Relaxed structures: Pm-3m TmTl(111) on P21/c ZrO2(110)

5 cells of TmTl(111) on 3 of ZrO2(110), with [10-1] along [001]; the film is strained by +1.5% and −3.8% in the plane and +1.4% along its normal. The learned potential PET-MAD placed the film on the substrate, for up to three pairs of terminations. DFT then relaxed up to 6 Å on each side of the interface, with the rest of the substrate held and the rest of the film rigid, and the same atoms of each slab alone.

The interface (120 O, 30 Tl, 30 Tm and 60 Zr atoms), relaxed in r2SCAN+rVV10:
240
Lattice="5.3182 0 0 -2.4919 21.8386 0 0 0 44.8" pbc="T T F"
O 2.781 4.173 7.021
O 1.95 11.453 7.021
O 1.119 18.732 7.021
O 0.261 4.269 7.076
O -0.569 11.549 7.076
O -1.4 18.828 7.076
O 3.083 7.166 7.151
O 2.252 14.445 7.151
O 1.421 21.725 7.151
O 1.305 0.494 7.357
Zr 1.434 2.585 7.394
O 0.474 7.774 7.357
Zr 0.604 9.865 7.394
O -0.357 15.053 7.357
Zr -0.227 17.144 7.394
Zr 1.537 5.926 7.521
Zr 0.707 13.206 7.521
Zr -0.124 20.485 7.521
O -0.242 2.266 8.516
O -1.073 9.546 8.516
O -1.904 16.825 8.516
Zr 4.104 4.085 8.648
Zr 3.273 11.365 8.648
Zr 2.443 18.644 8.648
Zr 4.939 0.221 8.802
Zr 4.108 7.501 8.802
Zr 3.278 14.78 8.802
O 2.435 2.708 9.045
O 1.604 9.987 9.045
O 0.774 17.267 9.045
O 0.057 5.817 9.112
O -0.774 13.097 9.112
O -1.605 20.376 9.112
O 2.694 5.721 9.227
O 1.864 13.001 9.227
O 1.033 20.28 9.227
O 3.739 0.65 10.575
O 2.908 7.93 10.575
O 2.077 15.209 10.575
O 1.086 0.74 10.656
O 4.097 3.644 10.746
O 0.255 8.019 10.656
O 3.266 10.924 10.746
O -0.575 15.299 10.656
O 2.436 18.203 10.746
Zr 1.443 6.253 10.886
Zr 0.613 13.533 10.886
Zr -0.218 20.812 10.886
Zr 2.371 2.401 11.09
Zr 1.54 9.68 11.09
Zr 0.71 16.96 11.09
O 1.438 4.216 11.33
O 0.607 11.496 11.33
O -0.224 18.775 11.33
O -0.305 5.966 12.059
O -1.136 13.246 12.059
O -1.966 20.525 12.059
Zr 4.959 0.512 12.367
Zr 4.128 7.791 12.367
Zr 3.298 15.071 12.367
Zr -0.304 3.964 12.56
Zr -1.135 11.244 12.56
Zr -1.966 18.523 12.56
O 2.354 6.591 12.666
O 1.523 13.871 12.666
O 0.693 21.151 12.666
O 0.927 2.185 12.775
O 3.587 2.24 12.828
O 0.097 9.465 12.775
O 2.756 9.519 12.828
O -0.734 16.744 12.775
O 1.925 16.799 12.828
O 3.727 4.419 14.221
O 2.897 11.699 14.221
O 2.066 18.978 14.221
O 1.068 4.474 14.274
O 0.237 11.753 14.274
O -0.593 19.033 14.274
O 4.96 0.068 14.383
O 4.129 7.347 14.383
O 3.299 14.627 14.383
Zr 2.3 2.695 14.489
Zr 1.469 9.974 14.489
Zr 0.639 17.254 14.489
Zr 2.355 6.147 14.682
Zr 1.524 13.427 14.682
Zr 0.693 20.706 14.682
O 2.301 0.693 14.991
O 1.47 7.972 14.991
O 0.639 15.252 14.991
O 0.525 2.43 15.697
O -0.305 9.709 15.697
O -1.136 16.989 15.697
Zr -0.359 4.255 16.006
Zr -1.19 11.535 16.006
Zr -2.02 18.814 16.006
Zr 0.526 0.428 16.198
Zr -0.304 7.707 16.198
Zr -1.135 14.987 16.198
O 3.184 3.055 16.305
O 2.354 10.335 16.305
O 1.523 17.614 16.305
O 0.927 5.928 16.413
O 0.097 13.208 16.413
O -0.734 20.487 16.413
O 3.587 5.983 16.466
O 2.756 13.263 16.466
O 1.925 20.542 16.466
O 1.899 0.938 17.913
O 4.558 0.883 17.86
O 1.068 8.217 17.913
O 3.727 8.162 17.86
O 2.897 15.442 17.86
O 0.237 15.496 17.913
O -0.358 3.811 18.021
O -1.189 11.09 18.021
O -2.02 18.37 18.021
Zr 2.3 6.438 18.127
Zr 1.469 13.717 18.127
Zr 0.639 20.997 18.127
Zr 3.185 2.611 18.32
Zr 2.355 9.89 18.32
Zr 1.524 17.17 18.32
O 2.301 4.436 18.629
O 1.47 11.716 18.629
O 0.639 18.995 18.629
O -0.372 13.442 19.247
O 0.507 6.163 19.304
O -1.125 20.739 19.364
Zr 0.474 0.731 19.663
Zr -0.351 8.008 19.65
Zr -1.192 15.267 19.653
Zr 0.531 4.178 19.83
Zr -0.312 11.454 19.808
Zr -1.124 18.722 19.824
O 1.533 21.361 19.948
O 3.147 6.838 19.969
O 0.933 9.663 20.03
O 2.249 14.192 19.994
O 1.761 2.394 20.076
O 4.408 2.464 20.117
O 3.586 9.73 20.109
O 0.12 16.93 20.096
O 2.751 17.014 20.134
O 3.665 11.945 21.395
O 1 11.963 21.446
O 4.56 4.651 21.477
O 0.256 19.198 21.526
O 2.908 19.179 21.458
O 1.891 4.634 21.581
O -0.267 7.535 21.637
O -1.11 14.761 21.615
O 0.431 0.41 21.696
Zr 2.25 10.234 21.734
Zr 3.154 2.927 21.794
Zr 1.477 17.481 21.792
Zr 3.259 6.403 21.964
Zr 2.364 13.646 21.979
Zr 1.579 20.949 21.96
O 3.105 0.903 22.326
O 2.423 8.288 22.378
O 1.813 15.636 22.751
O 0.398 9.878 22.888
Zr -0.474 11.673 23.149
O -0.498 17.09 23.099
Zr -1.149 19.015 23.195
O 1.469 2.673 23.326
Zr 0.48 4.551 23.278
Zr -0.138 14.945 23.435
Zr 0.678 7.929 23.509
Zr 1.454 0.475 23.552
O 4.033 3.406 23.596
O 1.921 6.16 23.63
O 2.906 10.921 23.563
O 0.984 13.107 23.622
O 4.595 6.288 23.697
O 3.621 13.439 23.731
O 2.175 18.195 23.673
O 0.219 20.58 23.664
O 2.885 20.737 23.651
Tm 2.897 16.489 24.808
Tm 2.29 12.345 25.147
Tm 2.678 2.945 25.186
Tm 1.678 19.917 25.255
Tm 3.467 6.577 25.465
Tl 4.118 9.694 25.972
Tl 4.798 1.153 26.293
Tl 0.734 14.901 26.357
Tl 1.01 5.262 26.493
Tl -1.005 18.695 26.511
Tm 1.366 8.571 27.299
Tm -0.506 21.771 27.425
Tm -0.735 12.557 27.642
Tm 1.623 17.471 27.817
Tm 4.018 4.023 27.863
Tl 1.434 2.707 28.65
Tl 4.044 7.144 28.596
Tl 1.861 11.365 28.553
Tl -1.111 15.827 28.567
Tl 2.063 20.427 28.564
Tm 1.657 14.387 29.562
Tm 1.501 5.799 29.713
Tm 4.199 1.329 29.843
Tm -0.931 9.961 29.758
Tm -0.837 18.879 29.763
Tl 4.282 4.312 30.839
Tl 1.656 8.679 30.839
Tl -0.969 13.047 30.839
Tl 1.723 17.415 30.839
Tl -0.902 21.782 30.839
Tm 1.612 2.856 31.925
Tm 4.304 7.223 31.925
Tm 1.679 11.591 31.925
Tm -0.947 15.959 31.925
Tm 1.746 20.326 31.925
Tl 4.268 1.454 33.08
Tl 1.643 5.822 33.08
Tl -0.983 10.189 33.08
Tl 1.709 14.557 33.08
Tl -0.916 18.925 33.08
Tm 1.601 0.024 34.163
Tm 4.293 4.392 34.163
Tm 1.668 8.76 34.163
Tm -0.958 13.127 34.163
Tm 1.735 17.495 34.163
Tl 1.63 2.964 35.519
Tl 4.323 7.332 35.519
Tl 1.697 11.7 35.519
Tl -0.928 16.067 35.519
Tl 1.764 20.435 35.519
Tm 4.289 1.548 36.473
Tm 1.663 5.916 36.473
Tm -0.963 10.284 36.473
Tm 1.73 14.652 36.473
Tm -0.896 19.019 36.473
Tl 1.628 0.147 37.436
Tl 4.321 4.514 37.436
Tl 1.695 8.882 37.436
Tl -0.93 13.25 37.436
Tl 1.762 17.618 37.436

The strained slab of Pm-3m TmTl(111) alone (30 Tl and 30 Tm atoms), relaxed in r2SCAN+rVV10:
60
Lattice="5.3182 0 0 -2.4919 21.8386 0 0 0 25.6" pbc="T T F"
Tm 1.715 2.732 7.003
Tm 4.407 7.1 7.003
Tm 1.781 11.467 7.004
Tm -0.844 15.836 7.003
Tm 1.849 20.203 7.003
Tl 4.37 1.329 7.457
Tl 1.744 5.697 7.457
Tl -0.882 10.065 7.46
Tl 1.811 14.433 7.458
Tl -0.815 18.8 7.458
Tm 4.394 4.214 8.844
Tm 1.769 8.581 8.845
Tm -0.857 12.95 8.845
Tm 1.835 17.317 8.845
Tm -0.79 21.685 8.844
Tl 1.732 2.806 10.069
Tl 4.424 7.173 10.069
Tl 1.798 11.541 10.069
Tl -0.827 15.909 10.069
Tl 1.865 20.277 10.069
Tm 4.395 1.386 11.102
Tm 1.769 5.753 11.102
Tm -0.857 10.121 11.102
Tm 1.836 14.489 11.102
Tm -0.79 18.857 11.102
Tl 1.744 0.004 12.213
Tl 4.437 4.372 12.213
Tl 1.811 8.74 12.213
Tl -0.815 13.107 12.213
Tl 1.878 17.475 12.213
Tm 1.767 2.916 13.298
Tm 4.459 7.284 13.298
Tm 1.833 11.652 13.298
Tm -0.792 16.019 13.298
Tm 1.9 20.387 13.298
Tl 4.423 1.514 14.454
Tl 1.797 5.882 14.454
Tl -0.828 10.25 14.454
Tl 1.864 14.618 14.454
Tl -0.762 18.985 14.454
Tm 1.756 0.085 15.536
Tm 4.448 4.453 15.536
Tm 1.823 8.82 15.536
Tm -0.803 13.188 15.536
Tm 1.889 17.556 15.536
Tl 1.785 3.025 16.893
Tl -0.841 7.393 16.893
Tl 1.852 11.76 16.893
Tl -0.774 16.128 16.893
Tl 1.919 20.496 16.893
Tm 4.443 1.609 17.846
Tm 1.818 5.977 17.846
Tm -0.808 10.344 17.846
Tm 1.885 14.712 17.846
Tm -0.741 19.08 17.846
Tl 1.783 0.207 18.81
Tl 4.476 4.575 18.81
Tl 1.85 8.943 18.81
Tl -0.776 13.31 18.81
Tl 1.917 17.678 18.81

The interface (120 O, 30 Tl, 30 Tm and 60 Zr atoms), relaxed in r2SCAN+rVV10:
240
Lattice="5.3182 0 0 -2.4919 21.8386 0 0 0 44.8" pbc="T T F"
O 2.781 4.173 6.932
O 1.95 11.453 6.932
O 1.119 18.732 6.932
O 0.261 4.269 6.987
O -0.569 11.549 6.987
O -1.4 18.828 6.987
O 3.083 7.166 7.062
O 2.252 14.445 7.062
O 1.421 21.725 7.062
O 1.305 0.494 7.268
Zr 1.434 2.585 7.305
O 0.474 7.774 7.268
Zr 0.604 9.865 7.305
O -0.357 15.053 7.268
Zr -0.227 17.144 7.305
Zr 1.537 5.926 7.432
Zr 0.707 13.206 7.432
Zr -0.124 20.485 7.432
O -0.242 2.266 8.427
O -1.073 9.546 8.427
O -1.904 16.825 8.427
Zr 4.104 4.085 8.559
Zr 3.273 11.365 8.559
Zr 2.443 18.644 8.559
Zr 4.939 0.221 8.713
Zr 4.108 7.501 8.713
Zr 3.278 14.78 8.713
O 2.435 2.708 8.956
O 0.057 5.817 9.023
O 1.604 9.987 8.956
O -0.774 13.097 9.023
O 0.774 17.267 8.956
O -1.605 20.376 9.023
O 2.694 5.721 9.138
O 1.864 13.001 9.138
O 1.033 20.28 9.138
O 3.739 0.65 10.486
O 2.908 7.93 10.486
O 2.077 15.209 10.486
O 1.086 0.74 10.567
O 0.255 8.019 10.567
O -0.575 15.299 10.567
O 4.097 3.644 10.657
O 3.266 10.924 10.657
O 2.436 18.203 10.657
Zr 1.443 6.253 10.798
Zr 0.613 13.533 10.798
Zr -0.218 20.812 10.798
Zr 2.371 2.401 11.001
Zr 1.54 9.68 11.001
Zr 0.71 16.96 11.001
O 1.438 4.216 11.241
O 0.607 11.496 11.241
O -0.224 18.775 11.241
O -0.305 5.966 11.97
O -1.136 13.246 11.97
O -1.966 20.525 11.97
Zr 4.959 0.512 12.279
Zr 4.128 7.791 12.279
Zr 3.298 15.071 12.279
Zr -0.304 3.964 12.471
Zr -1.135 11.244 12.471
Zr -1.966 18.523 12.471
O 2.354 6.591 12.578
O 1.523 13.871 12.578
O 0.693 21.151 12.578
O 0.927 2.185 12.686
O 3.587 2.24 12.739
O 0.097 9.465 12.686
O 2.756 9.519 12.739
O -0.734 16.744 12.686
O 1.925 16.799 12.739
O 3.727 4.419 14.132
O 2.897 11.699 14.132
O 2.066 18.978 14.132
O 1.068 4.474 14.186
O 0.237 11.753 14.186
O -0.593 19.033 14.186
O 4.96 0.068 14.294
O 4.129 7.347 14.294
O 3.299 14.627 14.294
Zr 2.3 2.695 14.4
Zr 1.469 9.974 14.4
Zr 0.639 17.254 14.4
Zr 2.355 6.147 14.593
Zr 1.524 13.427 14.593
Zr 0.693 20.706 14.593
O 2.301 0.693 14.902
O 1.47 7.972 14.902
O 0.639 15.252 14.902
O 0.525 2.43 15.608
O -0.305 9.709 15.608
O -1.136 16.989 15.608
Zr -0.359 4.255 15.917
Zr -1.19 11.535 15.917
Zr -2.02 18.814 15.917
Zr 0.526 0.428 16.11
Zr -0.304 7.707 16.11
Zr -1.135 14.987 16.11
O 3.184 3.055 16.216
O 2.354 10.335 16.216
O 1.523 17.614 16.216
O 0.927 5.928 16.324
O 0.097 13.208 16.324
O -0.734 20.487 16.324
O 3.587 5.983 16.378
O 2.756 13.263 16.378
O 1.925 20.542 16.378
O 1.899 0.938 17.824
O 4.558 0.883 17.771
O 1.068 8.217 17.824
O 3.727 8.162 17.771
O 2.897 15.442 17.771
O 0.237 15.496 17.824
O -0.358 3.811 17.932
O -1.189 11.09 17.932
O -2.02 18.37 17.932
Zr 2.3 6.438 18.039
Zr 1.469 13.717 18.039
Zr 0.639 20.997 18.039
Zr 3.185 2.611 18.231
Zr 2.355 9.89 18.231
Zr 1.524 17.17 18.231
O 2.301 4.436 18.54
O 1.47 11.716 18.54
O 0.639 18.995 18.54
O 0.52 6.167 19.241
O -0.334 13.444 19.205
O -1.121 20.745 19.269
Zr -0.362 8.013 19.534
Zr 0.47 0.715 19.558
Zr -1.195 15.276 19.564
Zr 0.535 4.169 19.75
Zr -0.3 11.448 19.724
Zr -1.133 18.713 19.734
O 3.163 6.809 19.87
O 2.313 14.112 19.867
O 1.545 21.342 19.859
O 1.769 2.39 19.999
O 4.422 2.452 20.013
O 0.939 9.66 19.955
O 3.585 9.72 20.019
O 0.1 16.943 19.961
O 2.744 16.997 20.035
O 3.703 11.901 21.345
O 2.89 19.19 21.34
O 4.585 4.623 21.416
O 1.038 11.964 21.394
O 0.213 19.226 21.434
O 1.936 4.612 21.535
O -0.328 7.545 21.529
O 0.401 0.406 21.611
O -1.165 14.776 21.556
Zr 3.204 2.89 21.711
Zr 2.278 10.218 21.695
Zr 1.432 17.456 21.72
Zr 3.237 6.357 21.883
Zr 2.349 13.639 21.867
Zr 1.562 20.87 21.882
O 3.097 0.833 22.171
O 2.396 8.254 22.272
O 1.49 15.471 22.29
O 0.426 9.892 22.796
O -0.461 17.098 22.788
Zr -0.431 11.705 23.09
Zr -1.217 18.949 23.119
O 1.713 2.652 23.316
Zr 0.548 4.432 23.256
Zr 0.578 7.868 23.301
Zr 1.427 0.478 23.362
Zr -0.306 15.097 23.423
O 4.281 3.126 23.467
O 2.075 18.248 23.529
O 1.878 6.188 23.618
O 4.526 6.205 23.587
O 2.958 10.918 23.564
O 0.924 13.254 23.556
O 3.617 13.459 23.607
O 0.15 20.561 23.625
O 2.852 20.724 23.624
Tm 2.341 12.393 25.074
Tm 1.569 19.741 25.13
Tm 3.173 2.718 25.233
Tm 3.307 6.234 25.379
Tl 2.18 15.685 25.401
Tl -0.487 8.976 25.939
Tl -0.854 17.844 25.989
Tl 0.35 0.971 26.11
Tl 0.735 4.618 26.22
Tl -0.379 11.879 26.953
Tm -0.455 14.929 27.033
Tl -0.96 20.537 27.651
Tl 1.743 7.628 27.812
Tl 4.559 3.054 28.178
Tl 2.171 16.338 28.256
Tm 4.155 0.032 28.697
Tm 2.145 13.053 28.724
Tm 1.966 4.607 28.998
Tm -0.843 9.123 28.956
Tm -0.527 17.856 29.065
Tl 1.636 1.527 29.994
Tl 4.599 6.09 30.012
Tl 1.868 10.386 30.047
Tl -0.645 14.659 30.117
Tl 2.071 19.19 30.121
Tm 4.517 3.062 31.169
Tm 1.891 7.43 31.169
Tm -0.734 11.797 31.169
Tm 1.958 16.165 31.169
Tm -0.667 20.533 31.169
Tl 4.495 0.15 32.254
Tl 1.869 4.518 32.254
Tl -0.757 8.886 32.254
Tl 1.936 13.253 32.254
Tl -0.69 17.621 32.254
Tm 1.839 1.55 33.408
Tm 4.532 5.918 33.408
Tm 1.906 10.285 33.408
Tm -0.72 14.653 33.408
Tm 1.973 19.021 33.408
Tl 4.5 2.953 34.474
Tl 1.875 7.321 34.474
Tl -0.751 11.689 34.474
Tl 1.941 16.056 34.474
Tl -0.684 20.424 34.474
Tm 4.473 0 35.667
Tm 1.847 4.367 35.667
Tm -0.779 8.735 35.667
Tm 1.914 13.103 35.667
Tm -0.712 17.471 35.667
Tl 1.823 1.445 37.053
Tl 4.516 5.812 37.053
Tl 1.89 10.18 37.053
Tl -0.736 14.548 37.053
Tl 1.957 18.916 37.053
Tm 4.485 2.854 37.656
Tm 1.859 7.221 37.656
Tm -0.767 11.589 37.656
Tm 1.926 15.957 37.656
Tm -0.7 20.325 37.656

The strained slab of Pm-3m TmTl(111) alone (30 Tl and 30 Tm atoms), relaxed in r2SCAN+rVV10:
60
Lattice="5.3182 0 0 -2.4919 21.8386 0 0 0 25.6" pbc="T T F"
Tl 4.49 0.291 6.999
Tl 1.864 4.659 6.999
Tl -0.761 9.026 6.999
Tl 1.931 13.394 6.999
Tl -0.694 17.762 6.999
Tm 1.835 1.694 8.036
Tm 4.527 6.062 8.036
Tm 1.902 10.43 8.036
Tm -0.724 14.797 8.036
Tm 1.968 19.165 8.036
Tl 4.498 3.108 8.89
Tl 1.872 7.476 8.89
Tl -0.754 11.844 8.89
Tl 1.939 16.212 8.89
Tl -0.687 20.579 8.89
Tm 4.472 0.172 10.206
Tm 1.846 4.54 10.206
Tm -0.779 8.907 10.206
Tm 1.913 13.275 10.206
Tm -0.712 17.643 10.206
Tl 1.821 1.608 11.257
Tl 4.514 5.976 11.257
Tl 1.888 10.343 11.257
Tl -0.737 14.711 11.257
Tl 1.955 19.079 11.257
Tm 4.481 3.014 12.313
Tm 1.855 7.381 12.313
Tm -0.77 11.749 12.313
Tm 1.922 16.117 12.313
Tm -0.704 20.485 12.313
Tl 4.458 0.102 13.398
Tl 1.833 4.47 13.398
Tl -0.793 8.837 13.398
Tl 1.9 13.205 13.398
Tl -0.726 17.573 13.398
Tm 1.803 1.502 14.552
Tm 4.496 5.869 14.552
Tm 1.87 10.237 14.552
Tm -0.756 14.605 14.552
Tm 1.937 18.973 14.552
Tl 4.464 2.905 15.618
Tl 1.838 7.273 15.618
Tl -0.787 11.64 15.618
Tl 1.905 16.008 15.618
Tl -0.72 20.376 15.618
Tm 1.811 4.319 16.811
Tm -0.815 8.687 16.811
Tm 1.878 13.055 16.811
Tm -0.748 17.422 16.811
Tm 1.945 21.79 16.811
Tl 1.787 1.396 18.197
Tl 4.479 5.764 18.197
Tl 1.854 10.132 18.197
Tl -0.772 14.499 18.197
Tl 1.921 18.867 18.197
Tm 4.449 2.805 18.8
Tm 1.823 7.173 18.8
Tm -0.803 11.541 18.8
Tm 1.89 15.909 18.8
Tm -0.736 20.276 18.8
